Relaxed crystal structures

Tb4Rh7Sb6 (Im-3m), relaxed in r2SCAN:
{"group": "Im-3m", "cell": {"a": 8.753}, "sites": [["Tb", "8c", 0.25, 0.25, 0.25], ["Rh", "2a", 0, 0, 0], ["Rh", "12d", 0.25, 0, 0.5], ["Sb", "12e", 0.3183, 0, 0]]}

TbRh2Ge2 (I4/mmm), relaxed in r2SCAN:
{"group": "I4/mmm", "cell": {"a": 4.11, "c": 10.308}, "sites": [["Tb", "2a", 0, 0, 0], ["Rh", "4d", 0, 0.5, 0.25], ["Ge", "4e", 0, 0, 0.3781]]}

Tb2Rh3Ga5 (Ibam), relaxed in r2SCAN:
{"group": "Ibam", "cell": {"a": 9.833, "b": 12.726, "c": 5.643}, "sites": [["Tb", "8j", 0.2266, 0.3604, 0], ["Rh", "4a", 0, 0, 0.25], ["Rh", "8j", 0.0886, 0.6492, 0], ["Ga", "4b", 0.5, 0, 0.25], ["Ga", "8g", 0, 0.2038, 0.25], ["Ga", "8j", 0.1755, 0.0888, 0]]}

TbCuSi2 (Cmcm), relaxed in r2SCAN:
{"group": "Cmcm", "cell": {"a": 4.015, "b": 16.615, "c": 4.038}, "sites": [["Tb", "4c", 0, 0.1024, 0.25], ["Cu", "4c", 0, 0.7504, 0.25], ["Si", "4c", 0, 0.3252, 0.25], ["Si", "4c", 0, 0.4652, 0.25]]}

Tb3Rh7Si4 (C2/m), relaxed in r2SCAN:
{"group": "C2/m", "cell": {"a": 15.132, "b": 3.986, "c": 9.168, "beta": 125.04}, "sites": [["Tb", "2a", 0, 0, 0], ["Tb", "4i", 0.3315, 0, 0.3364], ["Rh", "2c", 0, 0, 0.5], ["Rh", "4i", 0.1644, 0, 0.4217], ["Rh", "4i", 0.304, 0, 0.9525], ["Rh", "4i", 0.4957, 0, 0.7299], ["Si", "4i", 0.1135, 0, 0.8372], ["Si", "4i", 0.3339, 0, 0.7184]]}

TbPt3Zn2 (P63/mmc), relaxed in r2SCAN:
{"group": "P6_3/mmc", "cell": {"a": 4.362, "c": 12.326}, "sites": [["Tb", "2b", 0, 0, 0.25], ["Pt", "2a", 0, 0, 0], ["Pt", "4f", "1/3", "2/3", 0.1296], ["Zn", "4f", "1/3", "2/3", 0.5804]]}
